Relaxed structures from a DFT study of the reaction H2S(g) → SH* + H* (dissociative adsorption; SH goes to the In atom and H to the P atom) at the two atoms of one dimer (bare In and bare P) on clean InP(001)-2×4 with mixed dimers

They can include metastable forms and reference structures, such as a clean host or a free molecule. Learned potentials proposed many of the starting structures, and made any amorphous part.

A slab (H26In50P50S), relaxed in r2SCAN+rVV10 with the first 56 atoms held:
127
Lattice="16.6476 0 0 0 16.6476 0 0 0 25" pbc="T T F"
H 0.994 0 6
H 3.168 0 6
H 7.33 0 6
H 9.317 0 6
H 11.492 0 6
H 15.654 0 6
H 3.168 4.162 6
H 5.155 4.162 6
H 7.33 4.162 6
H 11.492 4.162 6
H 13.479 4.162 6
H 15.654 4.162 6
H 0.994 8.324 6
H 3.168 8.324 6
H 7.33 8.324 6
H 9.317 8.324 6
H 11.492 8.324 6
H 15.654 8.324 6
H 3.168 12.486 6
H 5.155 12.486 6
H 7.33 12.486 6
H 11.492 12.486 6
H 13.479 12.486 6
H 15.654 12.486 6
P 2.081 0 6.929
P 6.243 0 6.929
P 10.405 0 6.929
P 14.567 0 6.929
P 2.081 4.162 6.929
P 6.243 4.162 6.929
P 10.405 4.162 6.929
P 14.567 4.162 6.929
P 2.081 8.324 6.929
P 6.243 8.324 6.929
P 10.405 8.324 6.929
P 14.567 8.324 6.929
P 2.081 12.486 6.929
P 6.243 12.486 6.929
P 10.405 12.486 6.929
P 14.567 12.486 6.929
In 2.081 2.081 8.4
In 6.243 2.081 8.4
In 10.405 2.081 8.4
In 14.567 2.081 8.4
In 2.081 6.243 8.4
In 6.243 6.243 8.4
In 10.405 6.243 8.4
In 14.567 6.243 8.4
In 2.081 10.405 8.4
In 6.243 10.405 8.4
In 10.405 10.405 8.4
In 14.567 10.405 8.4
In 2.081 14.567 8.4
In 6.243 14.567 8.4
In 10.405 14.567 8.4
In 14.567 14.567 8.4
P 4.172 2.066 9.845
P 12.514 2.069 9.847
P 8.342 6.204 9.836
P 4.173 10.391 9.843
P 12.516 10.392 9.85
P 8.342 14.518 9.836
P 0.021 2.113 9.924
P 8.344 2.147 9.87
P 0.021 6.2 9.941
P 4.174 6.242 9.853
P 12.516 6.263 9.866
P 0.021 10.437 9.925
P 8.343 10.471 9.872
P 0.021 14.535 9.941
P 4.174 14.573 9.854
P 12.516 14.576 9.865
In 8.368 8.32 11.25
In 8.377 16.638 11.24
In 4.224 0.004 11.299
In 12.639 0.012 11.309
In 4.21 4.144 11.322
In 12.502 4.153 11.32
In 4.232 8.325 11.291
In 12.642 8.343 11.32
In 4.221 12.47 11.32
In 12.51 12.469 11.329
In 0.048 0.01 11.418
In 8.409 4.204 11.398
In 0.042 8.324 11.409
In 8.4 12.522 11.406
In 0.084 4.145 11.5
In 0.086 12.478 11.49
P 6.305 8.246 12.72
P 10.488 8.265 12.668
P 6.315 16.569 12.712
P 10.49 16.582 12.661
P 6.308 4.202 12.833
P 6.302 12.519 12.843
P 2.18 0.059 12.925
P 14.555 4.102 12.944
P 10.455 4.218 12.882
P 2.189 8.363 12.889
P 10.456 12.538 12.885
P 14.626 0.056 12.99
P 2.202 4.096 12.997
P 14.633 8.385 13.008
P 2.216 12.444 12.969
P 14.568 12.415 12.96
In 13.559 6.248 13.945
In 3.209 6.26 13.929
In 3.218 14.596 13.936
In 13.57 14.57 13.939
In 3.442 2.046 14.125
In 13.338 2.066 14.13
In 6.471 2.017 14.166
In 10.303 2.002 14.161
In 6.354 10.333 14.197
In 10.231 10.33 14.156
In 3.301 10.368 14.217
In 13.31 10.389 14.168
In 6.019 6.255 14.449
In 10.736 6.311 14.447
In 6.033 14.582 14.446
In 10.752 14.632 14.444
H 0.239 9.423 14.973
H 0.282 11.354 14.982
In 8.358 7.446 15.481
In 8.38 15.765 15.478
P 8.388 1.659 15.827
P 8.327 9.984 15.826
S 0.682 10.375 15.819

A slab (H26In50P50S), relaxed in r2SCAN+rVV10 with the first 56 atoms held:
127
Lattice="16.6476 0 0 0 16.6476 0 0 0 25" pbc="T T F"
H 0.994 0 6
H 3.168 0 6
H 7.33 0 6
H 9.317 0 6
H 11.492 0 6
H 15.654 0 6
H 3.168 4.162 6
H 5.155 4.162 6
H 7.33 4.162 6
H 11.492 4.162 6
H 13.479 4.162 6
H 15.654 4.162 6
H 0.994 8.324 6
H 3.168 8.324 6
H 7.33 8.324 6
H 9.317 8.324 6
H 11.492 8.324 6
H 15.654 8.324 6
H 3.168 12.486 6
H 5.155 12.486 6
H 7.33 12.486 6
H 11.492 12.486 6
H 13.479 12.486 6
H 15.654 12.486 6
P 2.081 0 6.929
P 6.243 0 6.929
P 10.405 0 6.929
P 14.567 0 6.929
P 2.081 4.162 6.929
P 6.243 4.162 6.929
P 10.405 4.162 6.929
P 14.567 4.162 6.929
P 2.081 8.324 6.929
P 6.243 8.324 6.929
P 10.405 8.324 6.929
P 14.567 8.324 6.929
P 2.081 12.486 6.929
P 6.243 12.486 6.929
P 10.405 12.486 6.929
P 14.567 12.486 6.929
In 2.081 2.081 8.4
In 6.243 2.081 8.4
In 10.405 2.081 8.4
In 14.567 2.081 8.4
In 2.081 6.243 8.4
In 6.243 6.243 8.4
In 10.405 6.243 8.4
In 14.567 6.243 8.4
In 2.081 10.405 8.4
In 6.243 10.405 8.4
In 10.405 10.405 8.4
In 14.567 10.405 8.4
In 2.081 14.567 8.4
In 6.243 14.567 8.4
In 10.405 14.567 8.4
In 14.567 14.567 8.4
P 4.172 2.066 9.845
P 12.514 2.07 9.847
P 8.342 6.202 9.835
P 4.172 10.391 9.846
P 12.515 10.392 9.847
P 8.342 14.519 9.835
P 0.022 2.113 9.924
P 8.344 2.148 9.87
P 0.022 6.206 9.943
P 4.174 6.244 9.854
P 12.515 6.263 9.864
P 0.021 10.438 9.926
P 8.344 10.471 9.871
P 0.022 14.529 9.944
P 4.173 14.571 9.856
P 12.515 14.578 9.863
In 8.372 8.319 11.246
In 8.377 16.638 11.238
In 4.224 0.003 11.298
In 12.639 0.012 11.307
In 4.212 4.144 11.321
In 12.503 4.155 11.32
In 4.232 8.326 11.294
In 12.642 8.342 11.317
In 4.217 12.47 11.326
In 12.507 12.47 11.324
In 0.048 0.008 11.415
In 8.41 4.204 11.397
In 0.043 8.33 11.416
In 8.403 12.522 11.404
In 0.086 4.147 11.497
In 0.085 12.472 11.501
P 6.311 8.245 12.715
P 10.489 8.264 12.666
P 6.316 16.569 12.71
P 10.489 16.582 12.66
P 6.31 4.201 12.833
P 6.307 12.518 12.84
P 2.18 0.059 12.924
P 14.557 4.104 12.942
P 10.456 4.217 12.883
P 2.189 8.368 12.901
P 14.56 12.419 12.949
P 10.456 12.536 12.883
P 14.627 0.057 12.988
P 2.204 4.098 12.996
P 14.629 8.386 13.002
P 2.212 12.439 12.986
In 3.215 6.26 13.925
In 13.562 6.252 13.939
In 3.22 14.596 13.932
In 13.57 14.571 13.933
In 3.444 2.046 14.122
In 13.34 2.068 14.127
In 6.473 2.016 14.166
In 10.304 2.001 14.161
In 6.369 10.332 14.193
In 10.251 10.328 14.161
In 3.348 10.372 14.187
In 13.328 10.392 14.162
In 6.028 6.257 14.445
In 10.741 6.311 14.444
In 6.037 14.58 14.441
In 10.755 14.629 14.439
In 8.367 7.447 15.479
In 8.384 15.761 15.474
P 8.389 1.655 15.827
P 8.339 9.984 15.825
S 0.923 10.245 15.828
H 1.161 9.097 16.484
H 1.229 10.988 16.908

A slab (H26In50P50S), relaxed in r2SCAN+rVV10 with the first 56 atoms held:
127
Lattice="16.6476 0 0 0 16.6476 0 0 0 25" pbc="T T F"
H 0.994 0 6
H 3.168 0 6
H 7.33 0 6
H 9.317 0 6
H 11.492 0 6
H 15.654 0 6
H 3.168 4.162 6
H 5.155 4.162 6
H 7.33 4.162 6
H 11.492 4.162 6
H 13.479 4.162 6
H 15.654 4.162 6
H 0.994 8.324 6
H 3.168 8.324 6
H 7.33 8.324 6
H 9.317 8.324 6
H 11.492 8.324 6
H 15.654 8.324 6
H 3.168 12.486 6
H 5.155 12.486 6
H 7.33 12.486 6
H 11.492 12.486 6
H 13.479 12.486 6
H 15.654 12.486 6
P 2.081 0 6.929
P 6.243 0 6.929
P 10.405 0 6.929
P 14.567 0 6.929
P 2.081 4.162 6.929
P 6.243 4.162 6.929
P 10.405 4.162 6.929
P 14.567 4.162 6.929
P 2.081 8.324 6.929
P 6.243 8.324 6.929
P 10.405 8.324 6.929
P 14.567 8.324 6.929
P 2.081 12.486 6.929
P 6.243 12.486 6.929
P 10.405 12.486 6.929
P 14.567 12.486 6.929
In 2.081 2.081 8.4
In 6.243 2.081 8.4
In 10.405 2.081 8.4
In 14.567 2.081 8.4
In 2.081 6.243 8.4
In 6.243 6.243 8.4
In 10.405 6.243 8.4
In 14.567 6.243 8.4
In 2.081 10.405 8.4
In 6.243 10.405 8.4
In 10.405 10.405 8.4
In 14.567 10.405 8.4
In 2.081 14.567 8.4
In 6.243 14.567 8.4
In 10.405 14.567 8.4
In 14.567 14.567 8.4
P 4.173 2.069 9.847
P 12.514 2.066 9.847
P 8.342 6.2 9.832
P 4.172 10.395 9.845
P 12.515 10.391 9.845
P 8.342 14.52 9.834
P 0.023 2.115 9.927
P 8.344 2.146 9.867
P 0.023 6.206 9.945
P 4.172 6.251 9.859
P 12.516 6.257 9.859
P 0.023 10.435 9.927
P 8.344 10.469 9.87
P 0.023 14.529 9.945
P 4.173 14.571 9.862
P 12.515 14.577 9.862
In 8.376 8.314 11.245
In 8.376 16.639 11.237
In 4.223 0.007 11.302
In 12.64 0.01 11.309
In 4.21 4.149 11.325
In 12.509 4.151 11.316
In 4.215 8.334 11.301
In 12.645 8.336 11.308
In 4.214 12.468 11.33
In 12.505 12.47 11.321
In 0.05 0.008 11.417
In 8.41 4.201 11.392
In 0.049 8.33 11.422
In 8.41 12.523 11.399
In 0.091 4.149 11.502
In 0.092 12.47 11.5
P 6.307 8.253 12.703
P 10.495 8.256 12.653
P 6.317 16.577 12.712
P 10.488 16.581 12.658
P 6.313 4.212 12.83
P 6.315 12.527 12.842
P 2.18 0.056 12.93
P 14.558 4.104 12.943
P 10.458 4.213 12.872
P 2.179 8.375 12.933
P 14.559 12.419 12.943
P 10.457 12.529 12.883
P 14.627 0.054 12.99
P 2.209 4.108 13.005
P 14.626 8.372 12.993
P 2.208 12.422 13.005
In 13.547 6.246 13.946
In 3.237 6.268 13.947
In 3.217 14.588 13.935
In 13.567 14.567 13.932
In 3.442 2.051 14.123
In 13.344 2.068 14.122
In 3.445 10.365 14.129
In 13.339 10.382 14.131
In 6.47 2.028 14.165
In 10.313 2.002 14.157
In 6.479 10.334 14.17
In 10.296 10.311 14.161
In 6.065 6.279 14.433
In 10.715 6.312 14.423
In 6.034 14.593 14.447
In 10.75 14.626 14.435
In 8.387 15.779 15.471
In 8.381 7.375 15.606
P 8.395 1.67 15.822
P 8.391 9.952 15.829
S 8.422 7.112 18.481
H 8.988 8.332 18.531
H 9.607 6.486 18.552
